Relaxed point defects in WSeTe (Pnnm)

Each is one defect in a periodic cell, named by the atoms that it adds and removes. Nearby atoms may have rearranged, and its site needn't be the most stable one. Unless it was free, the lattice is the bulk crystal's, which may come from another functional.

Se in place of one W atom (Se25Te24W23, charge -1, atomic moments summing to 0.9 μB), loosely relaxed in r2SCAN+rVV10:
72
Lattice="0 -11.7813 0 0 -5.8906 10.2474 -13.8644 0 0" pbc="T T T"
Te -1.585 -9.95 0.001
Se -5.062 -9.94 0.001
Se -8.878 -7.659 0.035
Te -12.29 -7.583 0.016
Te -1.579 -4.064 -0.001
Se -5.057 -4.042 0.004
W -10.398 -3.747 0
W -3.449 -2.091 0.005
Te -12.205 -1.705 0.035
Se -8.865 -1.72 0.027
W -3.469 -10.925 1.712
Te -5.352 -7.008 1.706
Se -1.868 -6.995 1.704
W -10.389 -6.622 1.733
W -3.467 -5.039 1.702
Se -12 -4.695 1.722
Te -8.511 -4.684 1.725
Te -5.347 -1.116 1.707
Se -1.861 -1.095 1.715
Se -11.94 -10.703 1.849
Te -8.531 -10.712 1.794
W -10.376 -12.682 1.9
Te -1.578 -9.955 3.413
Se -5.069 -9.935 3.413
W -3.461 -7.985 3.41
Se -8.814 -7.764 3.371
Te -12.258 -7.747 3.368
Te -1.588 -4.063 3.41
Se -5.062 -4.045 3.41
W -3.462 -2.088 3.414
Te -12.322 -13.601 3.522
Se -8.738 -13.64 3.529
W -10.406 -9.736 3.548
W -10.401 -3.746 3.453
Te -5.35 -12.895 5.12
Se -1.872 -12.878 5.129
W -3.471 -10.924 5.114
Te -5.344 -7.013 5.119
Se -1.865 -6.99 5.117
W -10.392 -6.775 5.075
W -3.472 -5.036 5.114
Se -11.993 -4.821 5.077
Te -8.516 -4.808 5.086
W -10.385 -12.658 5.173
Se -11.994 -10.71 5.228
Te -8.492 -10.698 5.191
W -3.473 -13.856 6.832
Te -1.591 -9.958 6.828
Se -5.057 -9.936 6.831
W -3.455 -7.98 6.826
Te -12.267 -7.763 6.781
Se -8.799 -7.746 6.785
Se -5.055 -4.042 6.827
Te -1.607 -4.044 6.819
Te -12.204 -13.646 6.95
W -10.382 -9.698 6.901
W -10.411 -3.969 6.858
Se -8.872 -13.664 6.959
Se -12.382 -4.997 8.186
Te -8.197 -4.928 8.28
W -10.402 -6.642 8.414
Te -5.359 -12.895 8.545
Se -1.868 -12.883 8.542
W -3.469 -10.929 8.542
Te -5.329 -7.025 8.542
Se -1.861 -6.99 8.538
W -3.467 -5.038 8.535
W -10.403 -12.448 8.602
Se -12.05 -10.573 8.582
Te -8.456 -10.579 8.597
Se -10.44 -15.979 9.525
W -3.467 -13.869 10.244

Te in place of one W atom (Se24Te25W23, charge +2), relaxed in r2SCAN+rVV10:
72
Lattice="0 -11.7813 0 0 -5.8906 10.2474 -13.8644 0 0" pbc="T T T"
Te -1.593 -9.958 -0.001
Se -5.075 -9.941 0.004
W -3.472 -7.988 -0.001
Te -12.386 -7.405 0.047
Se -5.073 -4.045 0.003
W -10.386 -3.767 0.044
W -3.477 -2.09 0.001
Te -12.217 -1.766 0.017
Se -8.809 -1.795 0.009
Se -8.74 -7.46 0.087
W -3.479 -10.928 1.709
Te -5.351 -7.01 1.709
Se -1.884 -6.991 1.707
W -3.482 -5.035 1.708
Se -12.05 -4.661 1.733
Te -5.357 -1.114 1.712
Se -1.878 -1.102 1.707
Te -8.54 -10.759 1.826
W -10.391 -6.523 1.758
Te -8.454 -4.656 1.751
W -10.342 -12.728 1.864
Se -11.929 -10.743 1.878
Te -1.593 -9.962 3.414
Se -5.074 -9.939 3.414
W -3.468 -7.988 3.411
Te -12.244 -7.781 3.362
Se -8.847 -7.786 3.356
Te -1.602 -4.065 3.415
Se -5.07 -4.045 3.418
W -10.404 -3.792 3.437
W -3.472 -2.09 3.41
Se -8.748 -13.67 3.529
Te -12.312 -13.615 3.494
W -10.421 -9.807 3.6
Te -5.346 -12.905 5.124
Se -1.883 -12.883 5.124
W -3.483 -10.927 5.118
Te -5.348 -7.016 5.117
Se -1.879 -6.998 5.121
W -10.382 -6.797 5.104
W -3.48 -5.041 5.119
Se -12.004 -4.836 5.08
Te -8.49 -4.828 5.081
W -10.384 -12.645 5.173
Se -12.041 -10.741 5.232
Te -8.432 -10.729 5.168
W -10.392 -15.619 6.738
Te -12.314 -7.81 6.748
Se -8.722 -7.811 6.72
W -3.473 -13.877 6.83
Te -1.608 -9.961 6.831
Se -5.073 -9.941 6.833
W -10.373 -9.694 6.814
W -3.473 -7.986 6.829
Se -5.071 -4.051 6.831
Te -1.604 -4.069 6.829
Se -8.784 -13.654 6.866
Te -12.289 -13.645 6.87
Se -12.059 -5.02 8.32
W -10.361 -6.896 8.383
Te -8.412 -4.957 8.357
Te -5.351 -12.905 8.54
Se -1.885 -12.885 8.54
W -10.389 -12.548 8.511
W -3.484 -10.928 8.54
Te -5.349 -7.013 8.534
Se -1.883 -6.995 8.54
W -3.482 -5.036 8.539
Se -11.983 -10.609 8.551
Te -8.485 -10.622 8.557
Te -10.433 -15.314 9.774
Te -1.604 -9.95 10.246

Te in place of one W atom (Se24Te25W23, charge -2), loosely relaxed in r2SCAN+rVV10:
72
Lattice="0 -11.7813 0 0 -5.8906 10.2474 -13.8644 0 0" pbc="T T T"
Te -12.297 -7.555 0.034
Se -8.807 -7.596 0.038
Se -5.061 -4.041 0
W -10.404 -3.763 0.005
W -3.449 -2.091 -0.001
Se -8.844 -1.769 0.018
Te -12.235 -1.748 0.021
W -3.468 -10.922 1.708
Te -5.352 -7.008 1.705
Se -1.87 -6.993 1.704
W -3.468 -5.037 1.699
Se -12.013 -4.71 1.719
Te -8.506 -4.705 1.715
Te -5.345 -1.116 1.702
Se -1.861 -1.094 1.711
W -10.396 -12.698 1.843
Te -8.518 -10.709 1.825
W -10.396 -6.625 1.776
Se -11.998 -10.731 1.881
Te -1.579 -9.952 3.412
Se -5.07 -9.933 3.41
W -3.463 -7.983 3.411
Te -12.265 -7.732 3.402
Se -8.805 -7.749 3.406
Te -1.588 -4.063 3.41
Se -5.061 -4.043 3.409
W -10.4 -3.754 3.423
W -3.461 -2.086 3.412
Te -12.311 -13.609 3.496
Se -8.753 -13.632 3.49
W -10.4 -9.703 3.557
Te -5.352 -12.896 5.117
Se -1.87 -12.878 5.125
W -3.472 -10.924 5.112
Te -5.349 -7.009 5.12
Se -1.865 -6.988 5.12
W -10.396 -6.769 5.095
W -3.472 -5.034 5.117
Se -11.996 -4.809 5.067
Te -8.518 -4.797 5.07
W -10.386 -12.654 5.161
Se -12.01 -10.717 5.198
Te -8.493 -10.698 5.176
W -10.402 -15.682 6.794
W -3.471 -13.861 6.827
Te -1.59 -9.957 6.826
Se -5.059 -9.935 6.829
W -3.459 -7.978 6.827
Te -12.271 -7.782 6.788
Se -8.793 -7.775 6.785
Se -5.061 -4.042 6.827
Te -1.597 -4.048 6.821
Se -8.835 -13.657 6.909
Te -12.224 -13.642 6.912
W -10.392 -9.723 6.874
Se -12.285 -4.982 8.212
Te -8.263 -4.945 8.286
W -10.398 -6.75 8.441
Te -5.357 -12.896 8.54
Se -1.87 -12.883 8.538
W -3.47 -10.928 8.54
Te -5.335 -7.019 8.541
Se -1.86 -6.989 8.535
W -3.467 -5.036 8.533
W -10.388 -12.493 8.559
Se -12.035 -10.614 8.57
Te -8.475 -10.599 8.578
Te -10.439 -15.784 9.825
Se -5.065 -15.83 10.245
Te -1.581 -15.84 10.245
W -3.467 -13.87 10.243
Te -1.577 -9.956 10.243

Te in place of one W atom (Se24Te25W23, charge +1, atomic moments summing to 0.9 μB), relaxed in r2SCAN+rVV10:
72
Lattice="0 -11.7813 0 0 -5.8906 10.2474 -13.8644 0 0" pbc="T T T"
Te -1.59 -9.958 0
Se -5.072 -9.943 0.003
W -3.47 -7.988 -0.001
Te -12.378 -7.419 0.049
Se -5.07 -4.046 0.003
W -10.393 -3.772 0.036
W -3.47 -2.092 0.001
Te -12.227 -1.773 0.016
Se -8.825 -1.8 0.014
Se -8.733 -7.47 0.077
W -3.476 -10.93 1.709
Te -5.347 -7.011 1.71
Se -1.88 -6.994 1.708
W -10.39 -6.542 1.748
W -3.477 -5.037 1.705
Se -12.043 -4.672 1.739
Te -8.463 -4.663 1.742
Te -5.353 -1.118 1.709
Se -1.873 -1.103 1.709
Se -11.945 -10.743 1.845
Te -8.539 -10.741 1.813
W -10.371 -12.709 1.851
Te -1.589 -9.962 3.414
Se -5.073 -9.941 3.414
W -3.466 -7.99 3.413
Te -12.238 -7.766 3.376
Se -8.845 -7.772 3.37
Te -1.599 -4.066 3.415
Se -5.067 -4.048 3.417
W -10.4 -3.792 3.447
W -3.469 -2.092 3.412
Se -8.756 -13.657 3.513
Te -12.307 -13.627 3.497
W -10.406 -9.791 3.562
Te -5.346 -12.904 5.122
Se -1.879 -12.884 5.124
W -3.479 -10.928 5.118
Te -5.345 -7.016 5.118
Se -1.875 -6.997 5.121
W -10.388 -6.782 5.112
W -3.477 -5.04 5.121
Se -12.011 -4.829 5.085
Te -8.491 -4.82 5.083
W -10.386 -12.654 5.175
Se -12.026 -10.737 5.21
Te -8.459 -10.723 5.177
W -10.394 -15.62 6.742
Se -8.733 -7.811 6.729
W -3.471 -13.877 6.83
Te -1.603 -9.962 6.831
Se -5.07 -9.94 6.832
W -10.382 -9.702 6.83
W -3.468 -7.986 6.828
Te -12.314 -7.806 6.752
Se -5.069 -4.051 6.832
Te -1.6 -4.068 6.83
Se -8.786 -13.653 6.871
Te -12.281 -13.642 6.878
Se -12.065 -5.011 8.32
W -10.372 -6.892 8.39
Te -8.425 -4.96 8.361
Te -5.35 -12.905 8.54
Se -1.882 -12.886 8.54
W -10.388 -12.545 8.521
W -3.481 -10.929 8.541
Te -5.346 -7.015 8.536
Se -1.877 -6.995 8.539
W -3.477 -5.038 8.538
Se -11.995 -10.616 8.553
Te -8.488 -10.619 8.561
Te -10.431 -15.329 9.794
Te -1.598 -9.953 10.245

Te in place of one W atom (Se24Te25W23, charge -1, atomic moments summing to 0.9 μB), relaxed in r2SCAN+rVV10:
72
Lattice="0 -11.7813 0 0 -5.8906 10.2474 -13.8644 0 0" pbc="T T T"
Te -1.582 -9.951 -0.001
Se -5.064 -9.94 -0.001
Se -8.814 -7.578 0.035
Te -12.307 -7.536 0.021
Se -5.059 -4.042 0.001
W -10.405 -3.76 0.007
W -3.449 -2.092 0
Te -12.247 -1.755 0.009
Se -8.832 -1.776 0.007
W -3.467 -10.924 1.708
Te -5.349 -7.007 1.706
Se -1.869 -6.993 1.705
W -10.393 -6.578 1.727
W -3.467 -5.037 1.701
Se -12.022 -4.684 1.726
Te -8.497 -4.673 1.724
Te -5.341 -1.118 1.703
Se -1.861 -1.096 1.711
W -10.395 -12.717 1.82
Te -8.519 -10.724 1.834
Se -12 -10.746 1.898
Te -1.582 -9.953 3.414
Se -5.068 -9.935 3.413
W -3.462 -7.983 3.411
Te -12.24 -7.751 3.37
Se -8.835 -7.765 3.369
Te -1.589 -4.063 3.412
Se -5.06 -4.044 3.411
W -10.402 -3.753 3.442
W -3.46 -2.087 3.414
Te -12.312 -13.605 3.495
Se -8.757 -13.626 3.49
W -10.403 -9.765 3.572
Te -5.348 -12.897 5.118
Se -1.869 -12.878 5.126
W -3.471 -10.925 5.115
Te -5.345 -7.011 5.119
Se -1.865 -6.99 5.118
W -10.392 -6.769 5.091
W -3.471 -5.036 5.117
Se -12.003 -4.819 5.07
Te -8.51 -4.803 5.074
W -10.388 -12.651 5.165
Se -12.014 -10.72 5.229
Te -8.484 -10.702 5.206
W -10.404 -15.669 6.782
W -3.469 -13.863 6.828
Te -1.591 -9.957 6.829
Se -5.058 -9.935 6.831
W -3.457 -7.979 6.826
Te -12.277 -7.77 6.782
Se -8.787 -7.763 6.783
Te -1.598 -4.051 6.822
Se -5.058 -4.044 6.828
Se -8.829 -13.659 6.899
Te -12.241 -13.644 6.901
W -10.39 -9.703 6.888
Se -12.27 -4.97 8.219
Te -8.277 -4.932 8.29
W -10.398 -6.755 8.446
Te -5.353 -12.898 8.54
Se -1.87 -12.884 8.539
W -10.397 -12.5 8.533
W -3.469 -10.928 8.541
Te -5.331 -7.019 8.541
Se -1.86 -6.99 8.536
W -3.466 -5.036 8.535
Se -12.036 -10.611 8.57
Te -8.476 -10.606 8.585
Te -10.433 -15.79 9.848
W -3.465 -13.871 10.244
Te -1.579 -9.957 10.244

W in place of one Se atom (Se23Te24W25, charge -2), relaxed in r2SCAN+rVV10:
72
Lattice="0 -11.7813 0 0 -5.8906 10.2474 -13.8644 0 0" pbc="T T T"
Te -1.588 -9.977 -0.001
W -9.151 -7.011 0.002
Te -1.618 -4.098 0
Te -12.19 -1.806 0.002
Se -8.717 -1.794 0.006
W -10.329 -12.602 1.698
W -3.484 -10.954 1.701
Se -11.906 -10.609 1.676
Te -8.482 -10.534 1.724
Te -5.383 -7.052 1.693
Se -1.875 -7.026 1.704
W -3.494 -5.083 1.71
Se -11.949 -4.782 1.682
Te -8.428 -4.84 1.705
Te -5.364 -1.146 1.709
Se -1.888 -1.134 1.697
W -10.465 -6.827 1.999
Te -12.241 -13.619 3.342
Se -8.767 -13.647 3.389
Se -5.076 -9.966 3.415
Te -1.598 -9.99 3.409
W -3.473 -8.012 3.405
Se -5.081 -4.079 3.415
Te -1.594 -4.098 3.406
W -10.385 -3.832 3.408
W -3.476 -2.129 3.41
W -10.396 -9.637 3.486
Se -8.744 -7.754 3.54
Te -12.42 -7.79 3.575
Te -5.352 -12.935 5.125
Se -1.883 -12.917 5.117
W -10.398 -12.661 5.072
W -3.482 -10.96 5.116
Se -11.988 -10.695 5.141
Te -8.516 -10.695 5.12
Te -5.355 -7.035 5.118
Se -1.886 -7.023 5.127
W -3.48 -5.063 5.113
Se -11.987 -4.802 5.116
Te -8.521 -4.788 5.133
W -10.393 -6.762 5.171
Te -12.417 -13.676 6.688
Se -8.772 -13.637 6.73
W -10.404 -15.543 6.797
W -3.465 -13.906 6.837
Se -5.073 -9.97 6.825
Te -1.606 -9.99 6.834
W -10.378 -9.725 6.845
W -3.479 -8.01 6.835
Se -5.069 -4.078 6.829
Te -1.594 -4.104 6.832
Te -12.23 -7.716 6.903
Se -8.773 -7.743 6.861
W -10.489 -12.639 8.258
Te -8.473 -16.415 8.533
Te -5.381 -12.948 8.538
Se -1.871 -12.915 8.544
W -3.494 -10.979 8.537
Te -8.408 -10.712 8.542
Te -5.368 -7.034 8.534
Se -1.883 -7.026 8.545
W -3.48 -5.07 8.541
Se -11.92 -16.508 8.587
Se -11.984 -10.627 8.552
W -10.325 -6.7 8.569
Se -5.076 -15.858 10.245
W -10.289 -15.42 10.242
W -3.477 -13.898 10.241
Te -12.193 -13.514 10.245
Se -5.09 -9.979 10.246
W -10.293 -9.663 10.231
W -3.491 -8.01 10.24

W in place of one Se atom (Se23Te24W25, charge -4), relaxed in r2SCAN+rVV10:
72
Lattice="0 -11.7813 0 0 -5.8906 10.2474 -13.8644 0 0" pbc="T T T"
Te -1.594 -9.964 -0.001
Te -1.637 -4.087 0
W -10.314 -3.649 0.009
W -10.326 -12.643 1.664
W -3.489 -10.951 1.706
Se -11.886 -10.621 1.694
Te -8.489 -10.555 1.732
Te -5.41 -7.049 1.686
Se -1.862 -7.02 1.699
W -3.5 -5.101 1.716
Se -11.929 -4.799 1.673
Te -8.451 -4.848 1.697
Te -5.377 -1.136 1.71
Se -1.889 -1.126 1.697
W -10.453 -6.864 2.014
Te -12.237 -13.623 3.344
Se -8.765 -13.652 3.388
Se -5.083 -9.958 3.414
Te -1.6 -9.983 3.409
W -3.474 -8.004 3.387
Se -5.085 -4.068 3.411
Te -1.598 -4.092 3.406
W -10.38 -3.829 3.396
W -3.477 -2.115 3.416
W -10.39 -9.595 3.494
Se -8.693 -7.752 3.539
Te -12.445 -7.787 3.562
Te -5.367 -12.924 5.114
Se -1.878 -12.909 5.122
W -10.393 -12.688 5.092
W -3.485 -10.962 5.108
Se -11.976 -10.705 5.135
Te -8.521 -10.705 5.122
Te -5.353 -7.034 5.122
Se -1.898 -7.022 5.13
W -3.485 -5.058 5.106
Se -11.963 -4.814 5.116
Te -8.536 -4.803 5.14
W -10.388 -6.804 5.153
Te -12.451 -13.677 6.682
Se -8.715 -13.649 6.713
W -10.404 -15.498 6.798
W -3.468 -13.877 6.846
Se -5.072 -9.962 6.822
Te -1.608 -9.984 6.837
W -10.378 -9.734 6.845
Se -5.064 -4.067 6.828
Te -1.606 -4.093 6.836
W -3.477 -7.991 6.865
Se -8.779 -7.757 6.869
Te -12.226 -7.729 6.899
W -10.468 -12.726 8.229
Te -8.471 -16.431 8.535
Te -5.407 -12.939 8.545
Se -1.86 -12.912 8.55
W -3.501 -10.997 8.528
Te -5.4 -7.024 8.53
W -3.488 -5.087 8.542
Se -11.907 -16.506 8.575
Se -11.938 -10.664 8.578
Te -8.456 -10.728 8.568
Se -1.858 -7.012 8.553
W -10.325 -6.717 8.595
Se -5.08 -15.851 10.242
W -10.276 -15.427 10.246
W -3.485 -13.873 10.244
Te -12.179 -13.527 10.245
W -9.148 -12.959 10.242
Se -5.081 -9.97 10.245
W -3.497 -7.971 10.224
Te -12.246 -7.665 10.238
Se -8.651 -7.654 10.246

W in place of one Se atom (Se23Te24W25, charge -3, atomic moments summing to 0.8 μB), relaxed in r2SCAN+rVV10:
72
Lattice="0 -11.7813 0 0 -5.8906 10.2474 -13.8644 0 0" pbc="T T T"
W -10.282 -9.534 0.002
Te -1.624 -4.093 -0.001
W -10.309 -3.697 0.004
Te -12.209 -1.776 0.001
Se -8.691 -1.768 0.006
W -10.325 -12.607 1.696
W -3.487 -10.948 1.701
Se -11.9 -10.611 1.689
Te -8.48 -10.537 1.727
Te -5.393 -7.046 1.688
Se -1.872 -7.02 1.701
W -3.495 -5.083 1.713
Te -8.45 -4.852 1.7
Se -11.937 -4.795 1.68
Te -5.369 -1.14 1.71
Se -1.891 -1.128 1.698
W -10.459 -6.854 2.005
Te -12.239 -13.619 3.342
Se -8.76 -13.647 3.389
Se -5.08 -9.959 3.414
Te -1.599 -9.985 3.41
W -3.474 -8.005 3.399
Se -5.087 -4.074 3.413
Te -1.591 -4.094 3.408
W -10.38 -3.823 3.398
W -3.477 -2.128 3.411
W -10.391 -9.625 3.49
Se -8.723 -7.757 3.544
Te -12.427 -7.794 3.573
Te -5.357 -12.929 5.122
Se -1.885 -12.912 5.119
W -10.393 -12.681 5.082
W -3.486 -10.957 5.114
Se -11.978 -10.702 5.143
Te -8.519 -10.703 5.127
Te -5.357 -7.03 5.117
Se -1.89 -7.018 5.127
W -3.483 -5.056 5.108
Se -11.972 -4.81 5.109
Te -8.531 -4.797 5.134
W -10.391 -6.788 5.17
Te -12.442 -13.68 6.677
Se -8.734 -13.65 6.715
W -10.406 -15.516 6.788
W -3.467 -13.895 6.844
Se -5.076 -9.966 6.826
Te -1.608 -9.987 6.835
W -10.377 -9.722 6.847
W -3.48 -8.003 6.84
Se -5.07 -4.071 6.827
Te -1.596 -4.096 6.833
Se -8.768 -7.751 6.866
Te -12.231 -7.723 6.906
W -10.477 -12.712 8.236
Te -8.476 -16.418 8.532
Te -5.395 -12.942 8.542
Se -1.864 -12.913 8.546
W -3.497 -10.985 8.534
Te -5.376 -7.027 8.533
Se -1.881 -7.019 8.545
W -3.484 -5.067 8.54
Se -11.911 -16.504 8.576
Se -11.948 -10.66 8.568
Te -8.447 -10.731 8.56
W -10.323 -6.705 8.571
Se -5.081 -15.851 10.243
Te -1.589 -15.859 10.246
W -3.48 -13.888 10.238
Te -12.191 -13.525 10.244
W -9.15 -12.953 10.24
Se -5.089 -9.975 10.245
W -3.494 -7.998 10.237

W in place of one Te atom (Se24Te23W25, charge -2), relaxed in r2SCAN+rVV10:
72
Lattice="0 -11.7813 0 0 -5.8906 10.2474 -13.8644 0 0" pbc="T T T"
Se -5.068 -9.94 0.002
Te -1.577 -9.93 -0.001
W -10.739 -9.276 0.006
W -3.48 -7.979 -0.001
Te -1.589 -4.056 0.001
Se -5.064 -4.03 0.003
W -3.466 -10.911 1.717
Se -12.004 -10.737 1.656
Te -8.555 -10.748 1.688
Te -5.353 -7.004 1.714
Se -1.871 -6.99 1.695
W -10.353 -6.713 1.671
W -3.473 -5.032 1.707
Se -12.007 -4.795 1.677
Te -8.507 -4.723 1.714
Te -5.353 -1.105 1.711
Se -1.868 -1.092 1.711
W -10.422 -12.76 1.772
Te -12.319 -7.74 3.26
Se -5.078 -9.93 3.412
Te -1.57 -9.945 3.41
W -10.448 -9.707 3.372
W -3.458 -7.985 3.411
Se -8.799 -7.778 3.389
Te -1.589 -4.062 3.416
Se -5.066 -4.04 3.42
W -10.432 -3.789 3.428
W -3.463 -2.087 3.416
Te -12.339 -13.642 3.47
Se -8.796 -13.646 3.475
Te -5.348 -12.89 5.124
Se -1.871 -12.877 5.13
W -3.467 -10.914 5.105
Se -12.016 -10.702 5.108
Te -8.586 -10.694 5.084
Te -5.346 -7.003 5.125
Se -1.873 -6.986 5.126
W -10.435 -6.794 5.075
W -3.472 -5.025 5.129
Se -12.016 -4.811 5.121
Te -8.576 -4.809 5.144
W -10.439 -12.683 5.165
W -10.433 -15.603 6.846
W -3.457 -13.874 6.839
Se -8.792 -13.666 6.84
Te -1.592 -9.951 6.831
Se -5.059 -9.93 6.826
W -10.436 -9.694 6.821
W -3.464 -7.971 6.839
Te -12.328 -7.755 6.774
Se -8.808 -7.764 6.759
Te -1.577 -4.062 6.833
Se -5.073 -4.043 6.838
Te -12.307 -13.645 6.978
Te -8.543 -16.638 8.531
Te -5.353 -12.893 8.534
W -3.473 -10.921 8.543
Te -8.493 -10.608 8.518
Te -5.362 -6.994 8.54
Se -1.86 -6.983 8.54
W -10.416 -6.867 8.481
W -3.468 -5.032 8.534
Se -11.994 -16.619 8.574
Se -1.871 -12.878 8.557
W -10.341 -12.591 8.555
Se -12.018 -10.695 8.57
Se -8.722 -13.625 10.241
W -12.127 -13.415 10.227
W -10.408 -9.69 10.24
W -3.456 -7.966 10.241
Te -12.285 -7.727 10.246
Se -8.835 -7.738 10.246

W in place of one Te atom (Se24Te23W25, charge -1, atomic moments summing to 2.5 μB), loosely relaxed in r2SCAN+rVV10:
72
Lattice="0 -11.7813 0 0 -5.8906 10.2474 -13.8644 0 0" pbc="T T T"
W -10.495 -9.532 0.017
Te -12.322 -1.824 0.001
W -10.384 -6.779 1.643
W -10.441 -12.672 1.725
W -3.458 -10.91 1.698
Se -12.033 -10.672 1.688
Te -8.575 -10.689 1.71
Te -5.344 -6.999 1.71
Se -1.864 -6.987 1.691
W -3.465 -5.028 1.701
Se -12.013 -4.831 1.664
Te -8.529 -4.741 1.701
Te -5.337 -1.107 1.705
Se -1.863 -1.092 1.704
Te -12.325 -7.744 3.303
Te -12.328 -13.626 3.441
Se -8.851 -13.629 3.443
Se -5.057 -9.93 3.41
Te -1.577 -9.947 3.411
W -10.455 -9.711 3.429
W -3.453 -7.976 3.409
Se -8.821 -7.772 3.416
Te -1.58 -4.061 3.41
Se -5.059 -4.04 3.414
W -10.443 -3.807 3.412
W -3.454 -2.087 3.412
Te -5.336 -12.894 5.121
Se -1.86 -12.876 5.123
W -3.461 -10.919 5.114
Se -12.049 -10.698 5.14
Te -8.58 -10.694 5.13
Te -5.339 -7.003 5.119
Se -1.86 -6.984 5.12
W -10.445 -6.779 5.091
W -3.463 -5.03 5.118
Se -12.047 -4.819 5.092
Te -8.572 -4.81 5.106
W -10.454 -12.66 5.162
W -10.449 -15.613 6.794
W -3.45 -13.866 6.832
Se -8.822 -13.661 6.82
Te -1.583 -9.95 6.829
Se -5.055 -9.929 6.827
W -10.448 -9.703 6.838
W -3.454 -7.972 6.827
Te -12.325 -7.735 6.811
Se -8.852 -7.747 6.811
Te -1.578 -4.06 6.827
Se -5.055 -4.04 6.831
Te -12.317 -13.648 6.948
Te -8.585 -16.565 8.546
Te -5.343 -12.89 8.53
W -3.464 -10.92 8.54
Te -8.517 -10.622 8.537
Te -5.34 -6.997 8.534
Se -1.86 -6.983 8.538
W -10.441 -6.778 8.529
W -3.459 -5.024 8.54
Se -12.02 -16.554 8.557
Se -1.862 -12.877 8.554
W -10.371 -12.652 8.589
Se -12.019 -10.721 8.585
Se -5.066 -15.825 10.244
Te -1.566 -15.814 10.243
W -3.472 -13.868 10.242
Se -8.69 -13.621 10.245
W -12.089 -13.538 10.224
Se -5.059 -9.927 10.245
Te -1.58 -9.949 10.244
W -10.43 -9.663 10.246
W -3.455 -7.974 10.241
Se -8.834 -7.717 10.245

W in place of one Te atom (Se24Te23W25, charge -3, atomic moments summing to 0.8 μB), loosely relaxed in r2SCAN+rVV10:
72
Lattice="0 -11.7813 0 0 -5.8906 10.2474 -13.8644 0 0" pbc="T T T"
Se -5.076 -9.932 0.005
Te -1.553 -9.919 0.002
W -10.714 -9.291 0.004
W -3.476 -7.977 0.002
Se -5.065 -4.025 0.004
Te -1.587 -4.049 0.003
Se -12 -10.736 1.65
W -3.465 -10.898 1.713
Te -8.577 -10.743 1.67
Te -5.357 -7.004 1.713
Se -1.863 -6.989 1.694
W -10.359 -6.728 1.698
W -3.475 -5.034 1.703
Se -12.007 -4.809 1.687
Te -8.51 -4.728 1.712
Te -5.351 -1.097 1.71
Se -1.872 -1.084 1.707
W -10.428 -12.774 1.773
Te -12.319 -7.746 3.286
Se -5.083 -9.926 3.407
Te -1.562 -9.938 3.407
W -10.449 -9.708 3.379
W -3.458 -7.986 3.409
Se -8.792 -7.789 3.405
Te -1.594 -4.061 3.416
Se -5.065 -4.037 3.417
W -10.428 -3.783 3.427
W -3.464 -2.081 3.416
Te -12.349 -13.648 3.466
Se -8.785 -13.648 3.467
Te -5.345 -12.883 5.128
Se -1.875 -12.87 5.133
W -10.437 -12.695 5.149
W -3.468 -10.902 5.097
Se -12.012 -10.708 5.112
Te -8.589 -10.7 5.087
Te -5.348 -6.998 5.126
Se -1.875 -6.98 5.126
W -10.428 -6.809 5.091
W -3.474 -5.019 5.133
Se -12.011 -4.822 5.116
Te -8.574 -4.817 5.143
W -10.434 -15.607 6.836
W -3.457 -13.876 6.846
Se -8.787 -13.676 6.818
Se -5.056 -9.926 6.828
Te -1.597 -9.947 6.833
W -10.434 -9.688 6.826
W -3.465 -7.96 6.843
Te -12.336 -7.76 6.775
Se -8.795 -7.768 6.773
Te -1.575 -4.061 6.84
Se -5.075 -4.041 6.843
Te -12.308 -13.656 6.95
Te -5.353 -12.893 8.538
W -10.348 -12.603 8.52
Te -8.493 -10.617 8.519
Te -5.368 -6.985 8.538
Se -1.855 -6.974 8.543
W -10.424 -6.877 8.475
W -3.469 -5.027 8.545
Se -11.992 -16.616 8.577
Te -8.57 -16.627 8.557
Se -1.866 -12.877 8.561
W -3.473 -10.92 8.552
Se -12.024 -10.708 8.56
Se -8.725 -13.609 10.237
W -12.087 -13.383 10.226
W -10.421 -9.695 10.237
W -3.457 -7.958 10.234
Se -8.841 -7.752 10.242
Te -12.296 -7.735 10.242
